Relaxed structures: Im-3m Na(100) on F-43m YPtSb(100)

5 cells of Na(100) on 4 of YPtSb(100), with [012] along [01-1]; the film is strained by −0.7% and −0.7% in the plane and +1.4% along its normal. The learned potential PET-MAD placed the film on the substrate, for up to three pairs of terminations. DFT then relaxed up to 6 Å on each side of the interface, with the rest of the substrate held and the rest of the film rigid, and the same atoms of each slab alone.

The interface (Na30Pt28Sb28Y28), relaxed in r2SCAN+rVV10:
114
Lattice="0 9.285 0 -9.285 0 0 0 0 48" pbc="T T F"
Pt -9.282 2.327 7.172
Pt -4.64 6.97 7.172
Y -4.638 0.121 8.313
Sb -6.891 2.325 8.258
Sb -2.387 2.326 8.254
Y -4.639 4.53 8.313
Y -9.28 4.763 8.313
Sb -7.029 6.968 8.254
Sb -2.248 6.967 8.258
Y -9.281 9.173 8.313
Pt -6.965 0.004 9.936
Pt -2.321 0.003 9.937
Pt -6.964 4.645 9.937
Pt -2.323 4.646 9.936
Sb -9.282 0.001 11.577
Sb -4.639 0.003 11.577
Y -6.961 2.325 11.58
Y -2.32 2.324 11.579
Sb -9.282 4.645 11.577
Sb -4.639 4.644 11.577
Y -6.963 6.967 11.579
Y -2.318 6.967 11.58
Pt -4.643 2.321 13.203
Pt 0 2.321 13.203
Pt -4.643 6.964 13.203
Pt 0 6.964 13.203
Y -4.643 0 14.845
Y 0 0 14.845
Sb -6.964 2.321 14.845
Sb -2.321 2.321 14.845
Y -4.643 4.643 14.845
Y 0 4.643 14.845
Sb -6.964 6.964 14.845
Sb -2.321 6.964 14.845
Pt -6.964 0 16.486
Pt -2.321 0 16.486
Pt -6.964 4.643 16.486
Pt -2.321 4.643 16.486
Sb -4.643 0 18.127
Sb 0 0 18.127
Y -6.964 2.321 18.127
Y -2.321 2.321 18.127
Sb -4.643 4.643 18.127
Sb 0 4.643 18.127
Y -6.964 6.964 18.127
Y -2.321 6.964 18.127
Pt -4.643 2.321 19.769
Pt 0 2.321 19.769
Pt -4.643 6.964 19.769
Pt 0 6.964 19.769
Y -4.643 0 21.41
Y 0 0 21.41
Sb -6.964 2.321 21.41
Sb -2.321 2.321 21.41
Y -4.643 4.643 21.41
Y 0 4.643 21.41
Sb -6.964 6.964 21.41
Sb -2.321 6.964 21.41
Pt -6.964 0 23.052
Pt -2.321 0 23.052
Pt -6.964 4.643 23.052
Pt -2.321 4.643 23.052
Sb 0 0.002 24.676
Y -6.966 2.318 24.701
Y -2.326 2.331 24.688
Sb -4.65 4.633 24.681
Sb -9.277 4.653 24.683
Y -6.961 6.968 24.701
Y -2.316 6.955 24.689
Sb -4.642 9.284 24.677
Pt -4.655 2.314 26.309
Pt 0 2.349 26.286
Pt -4.641 6.94 26.284
Pt -9.271 6.97 26.309
Y -0.063 0.053 27.9
Y -4.575 9.23 27.904
Sb -2.355 2.311 27.973
Y -9.266 4.641 27.962
Y -4.661 4.647 27.955
Sb -2.284 6.97 27.978
Sb -6.958 2.359 28.081
Sb -6.969 6.932 28.078
Pt -6.962 0.004 29.409
Pt -2.328 4.635 29.507
Na -4.609 1.882 30.535
Na -6.948 4.681 30.642
Na -9.27 7.469 30.582
Na -1.024 2.267 30.706
Na -3.581 7.009 30.724
Na -7.629 1.49 32.034
Na -6.24 7.873 32.054
Na -3.853 4.151 32.41
Na -0.8 5.13 32.355
Na -2.336 0.033 32.844
Na -6.964 4.677 34.392
Na -5.112 1.089 34.588
Na -8.811 8.255 34.561
Na -1.266 2.725 34.725
Na -3.339 6.609 34.724
Na -2.311 0.029 36.675
Na -7.882 1.886 36.675
Na -4.168 3.743 36.675
Na -0.454 5.6 36.675
Na -6.025 7.457 36.675
Na -5.106 0.947 38.781
Na -1.392 2.804 38.781
Na -6.963 4.66 38.781
Na -3.249 6.518 38.781
Na -8.82 8.375 38.781
Na -2.319 0.021 40.918
Na -7.89 1.878 40.918
Na -4.176 3.735 40.918
Na -0.462 5.592 40.918
Na -6.033 7.449 40.918

The strained slab of Im-3m Na(100) alone (Na30), relaxed in r2SCAN+rVV10:
30
Lattice="0 9.285 0 -9.285 0 0 0 0 24" pbc="T T F"
Na -5.111 0.963 6.684
Na -1.372 2.808 6.683
Na -6.942 4.679 6.702
Na -3.232 6.538 6.695
Na -8.799 8.379 6.695
Na -2.308 0.033 8.877
Na -7.883 1.884 8.881
Na -4.158 3.739 8.871
Na -0.45 5.598 8.876
Na -6.015 7.472 8.882
Na -5.094 0.967 10.975
Na -1.381 2.814 10.966
Na -6.948 4.672 10.962
Na -3.239 6.526 10.97
Na -8.808 8.383 10.97
Na -2.307 0.031 13.074
Na -7.878 1.888 13.074
Na -4.164 3.745 13.074
Na -0.45 5.602 13.074
Na -6.021 7.459 13.074
Na -5.101 0.949 15.181
Na -1.387 2.805 15.181
Na -6.958 4.663 15.181
Na -3.244 6.52 15.181
Na -8.815 8.377 15.181
Na -2.314 0.023 17.317
Na -7.886 1.88 17.317
Na -4.171 3.737 17.317
Na -0.458 5.594 17.317
Na -6.029 7.451 17.317
